Relaxed structures: MoRu4Al3

One point defect at a time was put into MoRu4Al3: Mo vacancy; Ru-on-Mo antisite. The perfect cell has 32 atoms. Its lattice was held, and the atoms relaxed.

MoRu4Al3 (I4/mmm), relaxed in r2SCAN+SOC:
{"group": "I4/mmm", "cell": {"a": 4.259, "c": 12.039}, "sites": [["Al", "2b", 0, 0, 0.5], ["Al", "4e", 0, 0, 0.2519], ["Mo", "2a", 0, 0, 0], ["Ru", "8g", 0, 0.5, 0.1258]]}

A neutral Mo vacancy in MoRu4Al3 (I4/mmm), 32-atom cell, relaxed in r2SCAN:
{"group": "I4/mmm", "cell": {"a": 6.021, "c": 24.086}, "sites": [["Al", "4c", 0, 0.5, 0], ["Al", "4e", 0, 0, 0.126], ["Al", "4e", 0, 0, 0.2493], ["Al", "4e", 0, 0, 0.3778], ["Al", "8g", 0, 0.5, 0.1233], ["Mo", "2b", 0, 0, 0.5], ["Mo", "4d", 0, 0.5, 0.25], ["Ru", "16m", 0.2452, 0.2452, 0.0623], ["Ru", "16m", 0.2486, 0.2486, 0.3131]]}

A neutral Mo vacancy in MoRu4Al3 (I4/mmm), 32-atom cell, relaxed in PBEsol:
{"group": "I4/mmm", "cell": {"a": 6.002, "c": 24.0}, "sites": [["Al", "4c", 0, 0.5, 0], ["Al", "4e", 0, 0, 0.1258], ["Al", "4e", 0, 0, 0.2493], ["Al", "4e", 0, 0, 0.378], ["Al", "8g", 0, 0.5, 0.1234], ["Mo", "2b", 0, 0, 0.5], ["Mo", "4d", 0, 0.5, 0.25], ["Ru", "16m", 0.2448, 0.2448, 0.0621], ["Ru", "16m", 0.2485, 0.2485, 0.3132]]}

A neutral Mo vacancy in MoRu4Al3 (I4/mmm), 32-atom cell, relaxed in r2SCAN+SOC:
{"group": "I4/mmm", "cell": {"a": 6.023, "c": 24.078}, "sites": [["Al", "4c", 0, 0.5, 0], ["Al", "4e", 0, 0, 0.126], ["Al", "4e", 0, 0, 0.2493], ["Al", "4e", 0, 0, 0.3778], ["Al", "8g", 0, 0.5, 0.1233], ["Mo", "2b", 0, 0, 0.5], ["Mo", "4d", 0, 0.5, 0.25], ["Ru", "16m", 0.2453, 0.2453, 0.0623], ["Ru", "16m", 0.2486, 0.2486, 0.3131]]}

A neutral Ru-on-Mo antisite in MoRu4Al3 (I4/mmm), 32-atom cell, relaxed in r2SCAN:
{"group": "I4/mmm", "cell": {"a": 6.021, "c": 24.086}, "sites": [["Al", "4c", 0, 0.5, 0], ["Al", "4e", 0, 0, 0.1255], ["Al", "4e", 0, 0, 0.2498], ["Al", "4e", 0, 0, 0.374], ["Al", "8g", 0, 0.5, 0.1239], ["Mo", "2b", 0, 0, 0.5], ["Mo", "4d", 0, 0.5, 0.25], ["Ru", "2a", 0, 0, 0], ["Ru", "16m", 0.2495, 0.2495, 0.4371], ["Ru", "16m", 0.2498, 0.2498, 0.3129]]}

A neutral Ru-on-Mo antisite in MoRu4Al3 (I4/mmm), 32-atom cell, relaxed in PBEsol:
{"group": "I4/mmm", "cell": {"a": 6.002, "c": 24.0}, "sites": [["Al", "4c", 0, 0.5, 0], ["Al", "4e", 0, 0, 0.1253], ["Al", "4e", 0, 0, 0.2498], ["Al", "4e", 0, 0, 0.3742], ["Al", "8g", 0, 0.5, 0.1241], ["Mo", "2b", 0, 0, 0.5], ["Mo", "4d", 0, 0.5, 0.25], ["Ru", "2a", 0, 0, 0], ["Ru", "16m", 0.2496, 0.2496, 0.4371], ["Ru", "16m", 0.2497, 0.2497, 0.3129]]}

A neutral Ru-on-Mo antisite in MoRu4Al3 (I4/mmm), 32-atom cell, relaxed in r2SCAN+SOC:
{"group": "I4/mmm", "cell": {"a": 6.023, "c": 24.078}, "sites": [["Al", "4c", 0, 0.5, 0], ["Al", "4e", 0, 0, 0.1254], ["Al", "4e", 0, 0, 0.2498], ["Al", "4e", 0, 0, 0.374], ["Al", "8g", 0, 0.5, 0.1239], ["Mo", "2b", 0, 0, 0.5], ["Mo", "4d", 0, 0.5, 0.25], ["Ru", "2a", 0, 0, 0], ["Ru", "16m", 0.2495, 0.2495, 0.4371], ["Ru", "16m", 0.2498, 0.2498, 0.3129]]}
